Relaxed structures from a DFT study of N on O's site next to N on O's site in Al2O3 (R-3c)

They can include metastable forms, forms that only their symmetry keeps from distorting, and reference structures, such as a clean host or a free molecule. Many lattices were held, and may come from another functional. Learned potentials proposed many of the starting structures, and made any amorphous part.

A supercell with the defect (76 Al, 2 N and 112 O atoms, charge -1, net moment 1 μB), relaxed in HSE06:
190
Lattice="4.7596 10.9917 -4.3321 7.1393 -9.6178 -4.3321 -11.8989 -1.374 -4.3321" pbc="T T T"
Al -0.001 -0.006 -11.077
Al 0.008 -2.757 -10.597
Al -2.382 1.369 -10.579
Al 2.381 1.372 -10.59
O -0.916 -4.13 -9.754
O -3.097 -2.872 -9.761
O -0.714 -1.274 -9.768
O -3.29 -0.024 -9.777
O 1.466 -0.007 -9.751
O -0.718 1.259 -9.755
O -3.11 -5.389 -9.748
O 1.655 -2.863 -9.747
O 4.035 -1.261 -9.746
O 6.216 0.003 -9.744
O 4.029 1.261 -9.743
O -3.101 2.862 -9.747
O 1.654 2.858 -9.748
O -0.916 4.12 -9.748
O -3.104 5.384 -9.749
Al -4.758 -5.498 -8.902
Al 0.01 -5.502 -8.91
Al -2.367 -1.378 -8.92
Al 2.388 -1.382 -8.903
Al 7.141 -1.369 -8.904
Al -4.753 2.706 -8.851
Al 0.005 2.747 -8.903
Al 4.76 2.746 -8.897
Al -2.38 6.864 -8.903
Al -4.761 -8.247 -8.423
Al -2.378 -4.129 -8.428
Al 2.383 -4.127 -8.421
Al -4.738 -0.001 -8.375
Al 0.021 -0.007 -8.435
Al 4.764 0.001 -8.421
Al 9.517 0.001 -8.429
Al -2.383 4.111 -8.414
Al 2.387 4.123 -8.422
Al -4.757 8.239 -8.425
O -3.836 -9.622 -7.583
O -6.408 -8.359 -7.579
O -1.655 -8.359 -7.576
O -4.029 -6.765 -7.58
O 0.72 -6.752 -7.566
O -6.218 -5.503 -7.581
O -1.459 -5.498 -7.579
O 3.303 -5.477 -7.551
O -4.032 -4.25 -7.584
O 0.731 -4.234 -7.58
O 5.498 -4.226 -7.575
O -1.639 -2.657 -7.591
O -6.417 -2.649 -7.58
O 3.114 -2.637 -7.578
O 7.871 -2.636 -7.582
O -3.829 -1.439 -7.62
O 0.938 -1.381 -7.585
O 5.683 -1.376 -7.58
O 10.443 -1.375 -7.591
O -6.433 -0.132 -7.575
O -1.601 -0.147 -7.619
O 3.114 -0.114 -7.58
O 7.866 -0.115 -7.585
O 0.748 1.485 -7.592
O 5.488 1.482 -7.579
O 10.253 1.484 -7.59
O 3.306 2.747 -7.58
O 8.064 2.745 -7.578
O -6.248 2.761 -7.575
O -1.414 2.765 -7.582
O -4.024 4.039 -7.583
O 0.747 4.019 -7.577
O 5.486 4.011 -7.579
O -6.41 5.612 -7.58
O -1.647 5.607 -7.578
O 3.113 5.611 -7.582
O -3.836 6.87 -7.578
O 0.924 6.87 -7.581
O -6.407 8.13 -7.59
O -1.652 8.128 -7.579
O -4.032 9.726 -7.579
N -4.007 1.448 -7.503
Al -2.328 1.356 -6.768
Al -7.139 -6.876 -6.73
Al -2.38 -6.871 -6.736
Al 2.376 -6.86 -6.726
Al -4.763 -2.76 -6.741
Al 0.002 -2.748 -6.742
Al 4.763 -2.746 -6.733
Al 9.523 -2.749 -6.742
Al -7.127 1.378 -6.733
Al 2.385 1.372 -6.737
Al 7.14 1.372 -6.717
Al -4.756 5.483 -6.733
Al 0.004 5.5 -6.737
Al 4.764 5.493 -6.731
Al -2.379 9.615 -6.735
Al 2.378 -9.607 -6.258
Al -4.759 -5.502 -6.257
Al -0.001 -5.496 -6.258
Al -7.151 -1.378 -6.258
Al -2.391 -1.387 -6.291
Al 2.382 -1.375 -6.256
Al 7.144 -1.373 -6.255
Al -9.519 2.744 -6.258
Al 4.765 2.746 -6.252
Al 0.015 2.763 -6.258
Al -2.377 6.87 -6.259
Al 2.384 6.874 -6.26
Al 4.759 -5.499 -6.248
Al -4.705 2.701 -6.244
Al 7.139 6.855 -6.246
O 4.031 -9.73 -5.414
O 1.645 -8.13 -5.401
O 6.409 -8.134 -5.415
O -0.923 -6.871 -5.411
O 3.836 -6.865 -5.398
O -3.107 -5.613 -5.415
O 1.647 -5.606 -5.406
O 6.412 -5.608 -5.408
O -5.491 -4.022 -5.415
O -0.727 -4.014 -5.413
O 4.035 -4.009 -5.406
O -8.069 -2.755 -5.414
O -3.308 -2.772 -5.422
O 1.461 -2.751 -5.413
O 6.22 -2.75 -5.414
O -10.253 -1.491 -5.416
O -5.514 -1.509 -5.411
O -0.724 -1.495 -5.425
O 4.032 -1.487 -5.414
O -7.883 0.105 -5.412
N -3.139 0.113 -5.438
O 1.65 0.11 -5.416
O 6.411 0.103 -5.414
O -10.446 1.371 -5.414
O -5.732 1.386 -5.371
O -0.884 1.398 -5.426
O 3.836 1.37 -5.414
O -7.886 2.639 -5.405
O 1.662 2.639 -5.414
O 6.404 2.627 -5.426
O -3.081 2.707 -5.359
O -5.475 4.226 -5.409
O 4.027 4.234 -5.42
O -0.711 4.251 -5.408
O -3.295 5.514 -5.401
O 1.466 5.502 -5.413
O 6.22 5.484 -5.407
O -0.724 6.765 -5.415
O 4.034 6.759 -5.417
O 1.653 8.357 -5.416
O 6.409 8.35 -5.417
O 3.835 9.62 -5.425
Al 4.758 -8.245 -4.567
Al -2.381 -4.124 -4.575
Al 2.379 -4.124 -4.565
Al -9.523 -0.005 -4.574
Al -4.79 -0.004 -4.575
Al -0.017 0.008 -4.587
Al 4.767 0 -4.569
Al 2.387 4.123 -4.57
Al -2.364 4.151 -4.555
Al 4.758 8.245 -4.577
Al 2.38 -6.875 -4.08
Al 4.757 -2.753 -4.088
Al -4.76 -2.748 -4.098
Al -0.003 -2.747 -4.096
Al -7.147 1.377 -4.086
Al -2.42 1.413 -4.123
Al 2.38 1.37 -4.089
Al 0.011 5.5 -4.092
Al 4.767 5.493 -4.089
O -1.654 -2.857 -3.253
O 0.721 -1.262 -3.251
O -1.472 0.011 -3.271
O 3.106 5.386 -3.253
O 3.107 -5.385 -3.243
O 0.921 -4.122 -3.246
O 3.105 -2.865 -3.247
O -4.044 -1.268 -3.237
O -6.229 -0.004 -3.239
O 3.291 -0.011 -3.25
O -4.049 1.279 -3.211
O 0.728 1.261 -3.246
O -1.646 2.87 -3.231
O 3.108 2.857 -3.245
O 0.925 4.122 -3.247
Al -2.386 -1.364 -2.419
Al 2.372 -1.382 -2.408
Al -0.002 2.747 -2.406
Al -0.003 0.002 -1.935
